Relaxed structures: F-43m NiMnSb(111) on P21/c Bi2O3(10-1)

4 cells of NiMnSb(111) on 1 of Bi2O3(10-1), with [2-1-1] along [101]; the film is strained by +4.3% and −2.9% in the plane and −0.8% along its normal. The learned potential PET-MAD placed the film on the substrate, for up to three pairs of terminations. DFT then relaxed up to 6 Å on each side of the interface, with the rest of the substrate held and the rest of the film rigid, and the same atoms of each slab alone.

The interface (28 Bi, 16 Mn, 16 Ni, 42 O and 16 Sb atoms), relaxed in r2SCAN+rVV10:
118
Lattice="7.495 0 0 0 8.0576 0 0 0 46.08" pbc="T T F"
O 7.407 3.695 7.132
Bi 5.25 4.451 7.251
Bi 0.958 5.331 7.834
O 3.081 4.641 8.05
O 6.172 6.117 8.16
O 5.322 3.447 9.068
O 2.1 1.764 9.218
Bi 7.366 2.294 9.28
O 0.859 4.277 9.676
Bi 2.692 7.829 9.781
O 4.935 0.303 9.922
Bi 3.198 3.637 9.951
Bi 5.94 6.569 10.369
O 0.506 7.623 10.595
O 3.741 5.732 10.854
O 7.144 2.383 11.482
O 2.878 0.344 11.825
Bi 4.772 1.503 12.033
Bi 0.093 4.375 12.451
O 5.903 7.82 12.509
Bi 0.613 0.349 12.6
O 2.3 3.798 12.558
Bi 3.442 5.536 13.029
O 5.35 4.414 13.282
O 1.083 6.437 13.502
O 4.515 1.62 14.253
O 0.249 3.644 14.473
Bi 2.156 2.522 14.725
Bi 5.028 7.688 15.147
O 3.281 4.286 15.178
O 7.239 0.257 15.267
Bi 5.492 3.659 15.297
Bi 0.869 6.55 15.719
O 2.776 7.673 15.972
O 6.005 5.649 16.192
O 1.942 2.409 16.942
O 5.17 0.385 17.162
Bi 7.078 1.507 17.415
Bi 2.455 4.399 17.837
O 0.707 7.8 17.867
Bi 2.918 0.37 17.987
O 4.665 3.772 17.956
Bi 5.79 5.536 18.409
O 0.203 4.414 18.661
O 3.431 6.437 18.881
O 6.863 1.62 19.632
O 2.597 3.644 19.852
Bi 4.504 2.522 20.104
O 5.608 4.308 20.63
Bi 7.187 7.67 20.596
O 2.235 0.317 20.686
Bi 0.415 3.754 20.715
Bi 3.146 6.453 21.095
O 0.916 5.769 21.396
O 5.221 7.377 21.615
O 4.374 2.392 22.258
O 0.055 0.411 22.506
Bi 1.994 1.346 22.593
Bi 5.026 4.444 22.952
O 3.022 7.711 23.248
O 7.059 4.062 23.33
Bi 5.119 0.164 23.669
O 2.496 4.755 23.978
Bi 0.719 5.875 23.987
O 5.504 6.295 24.552
Bi 0.127 2.112 25.339
Bi 3.284 3.19 25.301
O 0.887 0.096 25.362
O 4.276 0.789 26.092
O 0.159 5.151 26.124
Mn 5.607 5.79 26.429
Mn 1.428 8.002 27.11
Mn 5.291 1.907 27.162
Mn 1.358 4.023 27.184
Ni 3.914 3.946 27.78
Ni 3.937 7.983 27.79
Ni 0.192 5.985 27.95
Ni 0.17 1.966 27.985
Sb 2.701 5.998 28.674
Sb 6.368 7.936 28.732
Sb 2.621 1.953 28.779
Sb 6.301 3.979 28.77
Mn 3.909 3.98 30.398
Mn 0.204 5.976 30.421
Mn 3.946 7.987 30.383
Mn 0.158 1.939 30.464
Ni 2.65 5.985 31.248
Ni 2.656 1.951 31.286
Ni 6.39 3.962 31.283
Ni 6.393 7.985 31.271
Sb 5.1 1.95 32.108
Sb 1.352 3.964 32.108
Sb 5.1 5.979 32.108
Sb 1.352 7.993 32.108
Mn 2.601 1.95 33.788
Mn 6.349 3.964 33.788
Mn 2.601 5.979 33.788
Mn 6.349 7.993 33.788
Ni 5.1 1.95 34.628
Ni 1.352 3.964 34.628
Ni 5.1 5.979 34.628
Ni 1.352 7.993 34.628
Sb 0.103 1.95 35.468
Sb 3.85 3.964 35.468
Sb 0.103 5.979 35.468
Sb 3.85 7.993 35.468
Mn 5.1 1.95 37.148
Mn 1.352 3.964 37.148
Mn 5.1 5.979 37.148
Mn 1.352 7.993 37.148
Ni 0.103 1.95 37.988
Ni 3.85 3.964 37.988
Ni 0.103 5.979 37.988
Ni 3.85 7.993 37.988
Sb 2.601 1.95 38.828
Sb 6.349 3.964 38.828
Sb 2.601 5.979 38.828
Sb 6.349 7.993 38.828

The strained slab of F-43m NiMnSb(111) alone (16 Mn, 16 Ni and 16 Sb atoms), relaxed in r2SCAN+rVV10:
48
Lattice="7.495 0 0 0 8.0576 0 0 0 25.6" pbc="T T F"
Mn 5.257 1.574 6.996
Mn 1.509 3.588 6.996
Mn 5.257 5.603 6.996
Mn 1.509 7.617 6.996
Ni 0.274 1.574 7.774
Ni 4.022 3.588 7.774
Ni 0.274 5.603 7.774
Ni 4.022 7.617 7.774
Sb 2.737 1.574 8.541
Sb 6.485 3.588 8.541
Sb 2.737 5.603 8.541
Sb 6.485 7.617 8.541
Mn 0.3 1.574 10.272
Mn 4.048 3.588 10.272
Mn 0.3 5.603 10.272
Mn 4.048 7.617 10.272
Ni 2.777 1.574 11.1
Ni 6.525 3.588 11.1
Ni 2.777 5.603 11.1
Ni 6.525 7.617 11.1
Sb 5.236 1.574 11.96
Sb 1.489 3.588 11.96
Sb 5.236 5.602 11.96
Sb 1.489 7.617 11.96
Mn 2.738 1.574 13.64
Mn 6.485 3.588 13.64
Mn 2.738 5.602 13.64
Mn 6.485 7.617 13.64
Ni 5.236 1.574 14.48
Ni 1.489 3.588 14.48
Ni 5.236 5.602 14.48
Ni 1.489 7.617 14.48
Sb 0.239 1.574 15.32
Sb 3.987 3.588 15.32
Sb 0.239 5.602 15.32
Sb 3.987 7.617 15.32
Mn 5.236 1.574 17
Mn 1.489 3.588 17
Mn 5.236 5.602 17
Mn 1.489 7.617 17
Ni 0.239 1.574 17.84
Ni 3.987 3.588 17.84
Ni 0.239 5.602 17.84
Ni 3.987 7.617 17.84
Sb 2.738 1.574 18.681
Sb 6.485 3.588 18.681
Sb 2.738 5.602 18.681
Sb 6.485 7.617 18.681
